Relaxed structures: Ag(111) on NaF(001) (rock salt structure)

The metal film is strained to fit the substrate, and the learned potential PET-MAD placed it. DFT then relaxed the substrate's upper half and the film's two nearest planes, with the rest of the film rigid.

The substrate's slab alone (40 F and 40 Na atoms), relaxed in r2SCAN+rVV10:
80
Lattice="3.2319 9.6958 0 -9.6958 3.2319 0 0 0 28.1746" pbc="T T F"
F -1.614 1.613 5.5
Na -6.463 3.228 5.533
Na -3.231 3.228 5.533
Na 0.001 3.228 5.533
F -8.078 4.845 5.5
F -4.846 4.845 5.5
F -1.614 4.845 5.5
Na -6.463 6.46 5.533
Na -3.231 6.46 5.533
Na 0.001 6.46 5.533
F -8.078 8.077 5.5
F -4.846 8.077 5.5
F -1.614 8.077 5.5
F 1.618 8.077 5.5
Na -6.463 9.692 5.533
Na -3.231 9.692 5.533
Na 0.001 9.692 5.533
F -4.846 11.309 5.5
F -1.614 11.309 5.5
Na -6.463 12.924 5.533
F 0 0 7.819
Na -4.848 1.616 7.819
Na -1.616 1.616 7.819
F -6.464 3.232 7.819
F -3.232 3.232 7.819
F 0 3.232 7.819
Na -8.08 4.848 7.819
Na -4.848 4.848 7.819
Na -1.616 4.848 7.819
Na 1.616 4.848 7.819
F -6.464 6.464 7.819
F -3.232 6.464 7.819
F 0 6.464 7.819
Na -4.848 8.08 7.819
Na -1.616 8.08 7.819
Na 1.616 8.08 7.819
F -6.464 9.696 7.819
F -3.232 9.696 7.819
F 0 9.696 7.819
Na -4.848 11.312 7.819
Na 0 0 10.105
F -4.848 1.616 10.105
F -1.616 1.616 10.105
Na -6.464 3.232 10.105
Na -3.232 3.232 10.105
Na 0 3.232 10.105
F -8.08 4.848 10.105
F -4.848 4.848 10.105
F -1.616 4.848 10.105
F 1.616 4.848 10.105
Na -6.464 6.464 10.105
Na -3.232 6.464 10.105
Na 0 6.464 10.105
F -4.848 8.08 10.105
F -1.616 8.08 10.105
F 1.616 8.08 10.105
Na -6.464 9.696 10.105
Na -3.232 9.696 10.105
Na 0 9.696 10.105
F -4.848 11.312 10.105
F 0 0.001 12.426
Na -4.848 1.617 12.388
Na -1.616 1.617 12.388
F -6.464 3.233 12.426
F -3.232 3.233 12.426
F 0 3.233 12.426
Na -8.08 4.849 12.388
Na -4.848 4.849 12.388
Na -1.616 4.849 12.388
Na 1.616 4.849 12.388
F -6.464 6.465 12.426
F -3.232 6.465 12.426
F 0 6.465 12.426
Na -4.848 8.081 12.388
Na -1.616 8.081 12.388
Na 1.616 8.081 12.388
F -6.464 9.697 12.426
F -3.232 9.697 12.426
F 0 9.697 12.426
Na -4.848 11.313 12.388

The strained film alone (60 Ag atoms), relaxed in r2SCAN+rVV10:
60
Lattice="3.2319 9.6958 0 -9.6958 3.2319 0 0 0 28.1746" pbc="T T F"
Ag -2.271 1.692 14.658
Ag 0.314 2.985 14.658
Ag -4.641 3.201 14.658
Ag -9.597 3.416 14.658
Ag -2.056 4.493 14.658
Ag -7.011 4.709 14.658
Ag 0.53 5.786 14.658
Ag -4.426 6.002 14.658
Ag -1.84 7.294 14.658
Ag -6.796 7.51 14.658
Ag 0.745 8.587 14.658
Ag -4.21 8.803 14.658
Ag -1.625 10.095 14.658
Ag -6.58 10.311 14.658
Ag -3.995 11.604 14.658
Ag -3.902 1.723 17.046
Ag -1.316 3.016 17.046
Ag -6.272 3.231 17.046
Ag 1.269 4.308 17.046
Ag -3.686 4.524 17.046
Ag -8.642 4.739 17.046
Ag -1.101 5.817 17.046
Ag -6.057 6.032 17.046
Ag 1.485 7.109 17.046
Ag -3.471 7.325 17.046
Ag -0.885 8.618 17.046
Ag -5.841 8.833 17.046
Ag 1.7 9.911 17.046
Ag -3.256 10.126 17.046
Ag -5.626 11.634 17.046
Ag -0.571 1.527 19.425
Ag -2.941 3.035 19.425
Ag -7.897 3.251 19.425
Ag -0.356 4.328 19.425
Ag -5.311 4.543 19.425
Ag -2.726 5.836 19.425
Ag -7.681 6.052 19.425
Ag -0.14 7.129 19.425
Ag -5.096 7.344 19.425
Ag 2.445 8.422 19.425
Ag -2.51 8.637 19.425
Ag -7.466 8.853 19.425
Ag 0.075 9.93 19.425
Ag -4.88 10.145 19.425
Ag -2.295 11.438 19.425
Ag -2.223 1.599 21.778
Ag 0.363 2.892 21.778
Ag -4.593 3.107 21.778
Ag -9.549 3.322 21.778
Ag -2.007 4.4 21.778
Ag -6.963 4.615 21.778
Ag 0.578 5.693 21.778
Ag -4.378 5.908 21.778
Ag -1.792 7.201 21.778
Ag -6.748 7.416 21.778
Ag 0.794 8.494 21.778
Ag -4.162 8.709 21.778
Ag -1.577 10.002 21.778
Ag -6.532 10.217 21.778
Ag -3.947 11.51 21.778
